Relaxed surfaces of Y6WO12 (R-3)

Miller indices refer to the conventional cell with roughly a = 9.7 Å, c = 9.3 Å. A slab's termination, or an adsorbate's site, needn't be the most stable one. Unless it was free, the lattice is the bulk crystal's, which may come from another functional.

A (0001) slab with OH added as an adsorbate (1 H, 37 O, 3 W and 18 Y atoms, net moment 1 μB), relaxed in RPBE with the first 29 atoms held:
59
Lattice="9.9031 0 0 4.9516 8.5764 0 0 0 23.7439" pbc="T T F"
O 1.638 0.356 6.547
O 8.776 1.24 6.547
O 4.441 6.98 6.547
O 11.115 4.131 6.847
O 7.923 5.461 6.847
O 10.671 7.561 6.847
Y 9.034 3.6 7.321
Y 12.172 6.023 7.321
Y 8.504 7.529 7.321
W 0 0 7.392
Y 6.506 0.914 7.75
Y 2.49 2.485 7.75
Y 5.858 5.177 7.75
O 4.17 1.027 8.003
O 6.929 3.098 8.003
O 3.756 4.452 8.003
O 10.418 1.606 8.628
O 6.085 7.327 8.628
O 13.206 8.219 8.628
O 9.224 4.232 9.546
O 11.529 5.872 9.546
O 8.956 7.048 9.546
O 6.226 1.176 9.967
O 2.857 2.596 9.967
O 5.771 4.804 9.967
Y 4.108 0.742 10.383
Y 7.207 3.186 10.383
Y 3.541 4.648 10.383
W 9.903 5.718 10.622
Y 10.744 2.148 10.835
Y 6.388 6.771 10.84
Y 12.574 8.236 10.838
O 2.071 0.255 11.291
O 8.642 1.676 11.326
O 4.14 6.656 11.303
O 10.928 4.441 11.667
O 8.291 5.464 11.674
O 10.499 7.234 11.669
O 6.535 3.219 12.647
O 4.391 1.2 12.699
O 3.813 4.151 12.699
O 10.807 1.971 13.098
O 6.223 6.827 13.108
O 12.7 8.35 13.094
Y 2.268 0.274 13.566
Y 8.623 1.763 13.615
Y 4.059 6.53 13.585
W 4.974 2.874 13.919
Y 11.475 3.971 13.866
Y 7.611 5.244 13.878
Y 10.636 7.952 13.865
O 9.218 3.818 14.37
O 11.874 6.076 14.387
O 8.613 7.228 14.391
O 6.032 1.579 14.759
O 3.312 2.584 14.753
O 5.548 4.408 14.803
O 9.878 0.021 14.876
H 9.88 0.019 15.845

A (0001) slab with OH added as an adsorbate (1 H, 37 O, 3 W and 18 Y atoms, net moment 1 μB), relaxed in RPBE with the first 29 atoms held:
59
Lattice="9.9031 0 0 4.9516 8.5764 0 0 0 23.7439" pbc="T T F"
O 1.638 0.356 6.547
O 8.776 1.24 6.547
O 4.441 6.98 6.547
O 11.115 4.131 6.847
O 7.923 5.461 6.847
O 10.671 7.561 6.847
Y 9.034 3.6 7.321
Y 12.172 6.023 7.321
Y 8.504 7.529 7.321
W 0 0 7.392
Y 6.506 0.914 7.75
Y 2.49 2.485 7.75
Y 5.858 5.177 7.75
O 4.17 1.027 8.003
O 6.929 3.098 8.003
O 3.756 4.452 8.003
O 10.418 1.606 8.628
O 6.085 7.327 8.628
O 13.206 8.219 8.628
O 9.224 4.232 9.546
O 11.529 5.872 9.546
O 8.956 7.048 9.546
O 6.226 1.176 9.967
O 2.857 2.596 9.967
O 5.771 4.804 9.967
Y 4.108 0.742 10.383
Y 7.207 3.186 10.383
Y 3.541 4.648 10.383
W 9.903 5.718 10.622
Y 6.358 6.803 10.839
Y 10.737 2.135 10.857
Y 12.6 8.261 10.865
O 2.104 0.261 11.278
O 8.626 1.678 11.281
O 4.135 6.635 11.277
O 10.83 4.418 11.711
O 8.245 5.563 11.689
O 10.562 7.214 11.7
O 4.442 1.287 12.609
O 6.586 3.197 12.641
O 3.738 4.132 12.65
O 10.725 1.883 13.149
O 12.856 8.331 13.233
O 6.129 7.01 13.253
Y 2.46 0.406 13.495
Y 4.029 6.261 13.497
Y 8.41 1.892 13.563
W 4.983 2.835 13.857
Y 11.435 3.865 13.938
Y 7.578 5.462 13.876
Y 10.768 7.803 13.93
O 9.16 3.971 14.381
O 11.882 5.968 14.418
O 8.674 7.31 14.375
O 6.051 1.602 14.739
O 3.322 2.479 14.698
O 5.457 4.464 14.682
O 9.469 2.107 15.679
H 8.973 2.523 16.407

A (0001) slab with OH added as an adsorbate (1 H, 37 O, 3 W and 18 Y atoms, net moment 1 μB), relaxed in RPBE with the first 29 atoms held:
59
Lattice="9.9031 0 0 4.9516 8.5764 0 0 0 23.7439" pbc="T T F"
O 1.638 0.356 6.547
O 8.776 1.24 6.547
O 4.441 6.98 6.547
O 11.115 4.131 6.847
O 7.923 5.461 6.847
O 10.671 7.561 6.847
Y 9.034 3.6 7.321
Y 12.172 6.023 7.321
Y 8.504 7.529 7.321
W 0 0 7.392
Y 6.506 0.914 7.75
Y 2.49 2.485 7.75
Y 5.858 5.177 7.75
O 4.17 1.027 8.003
O 6.929 3.098 8.003
O 3.756 4.452 8.003
O 10.418 1.606 8.628
O 6.085 7.327 8.628
O 13.206 8.219 8.628
O 9.224 4.232 9.546
O 11.529 5.872 9.546
O 8.956 7.048 9.546
O 6.226 1.176 9.967
O 2.857 2.596 9.967
O 5.771 4.804 9.967
Y 4.108 0.742 10.383
Y 7.207 3.186 10.383
Y 3.541 4.648 10.383
W 9.903 5.718 10.622
Y 12.614 8.249 10.847
Y 10.738 2.142 10.858
Y 6.348 6.788 10.879
O 2.07 0.273 11.281
O 8.628 1.683 11.284
O 4.123 6.628 11.304
O 10.574 7.26 11.627
O 10.843 4.392 11.688
O 8.281 5.581 11.72
O 4.456 1.165 12.625
O 6.571 3.188 12.584
O 3.852 4.118 12.661
O 10.68 1.873 13.25
O 6.127 6.978 13.272
O 12.897 8.37 13.31
Y 2.42 0.395 13.495
Y 8.356 1.971 13.51
Y 4.01 6.303 13.559
Y 10.644 8.11 13.777
W 4.988 2.924 13.865
O 11.58 6.059 13.908
Y 11.334 3.883 14.013
Y 7.703 5.475 13.956
O 8.674 7.378 14.441
O 9.142 3.883 14.456
O 6.122 1.654 14.695
O 3.362 2.441 14.666
O 5.563 4.436 14.736
O 12.761 5.275 15.567
H 12.282 5.808 16.223

A (0001) slab (36 O, 3 W and 18 Y atoms), relaxed in RPBE with the first 29 atoms held:
57
Lattice="9.9031 0 0 4.9516 8.5764 0 0 0 23.7439" pbc="T T F"
O 1.638 0.356 6.547
O 8.776 1.24 6.547
O 4.441 6.98 6.547
O 11.115 4.131 6.847
O 7.923 5.461 6.847
O 10.671 7.561 6.847
Y 9.034 3.6 7.321
Y 12.172 6.023 7.321
Y 8.504 7.529 7.321
W 0 0 7.392
Y 6.506 0.914 7.75
Y 2.49 2.485 7.75
Y 5.858 5.177 7.75
O 4.17 1.027 8.003
O 6.929 3.098 8.003
O 3.756 4.452 8.003
O 10.418 1.606 8.628
O 6.085 7.327 8.628
O 13.206 8.219 8.628
O 9.224 4.232 9.546
O 11.529 5.872 9.546
O 8.956 7.048 9.546
O 6.226 1.176 9.967
O 2.857 2.596 9.967
O 5.771 4.804 9.967
Y 4.108 0.742 10.383
Y 7.207 3.186 10.383
Y 3.541 4.648 10.383
W 9.903 5.718 10.622
Y 10.747 2.117 10.861
Y 6.363 6.787 10.862
Y 12.6 8.249 10.861
O 2.095 0.263 11.278
O 8.628 1.683 11.278
O 4.132 6.631 11.278
O 10.849 4.387 11.699
O 8.278 5.564 11.699
O 10.583 7.203 11.698
O 4.436 1.253 12.618
O 6.603 3.218 12.618
O 3.819 4.109 12.617
O 10.685 1.832 13.242
O 6.146 6.983 13.241
O 12.876 8.338 13.241
Y 2.461 0.374 13.495
Y 8.347 1.945 13.494
Y 4.044 6.258 13.495
W 4.951 2.859 13.853
Y 11.3 3.906 13.923
Y 7.633 5.412 13.923
Y 10.772 7.835 13.922
O 9.135 3.876 14.397
O 11.881 5.975 14.397
O 8.69 7.305 14.398
O 6.08 1.62 14.697
O 3.314 2.502 14.699
O 5.461 4.456 14.697
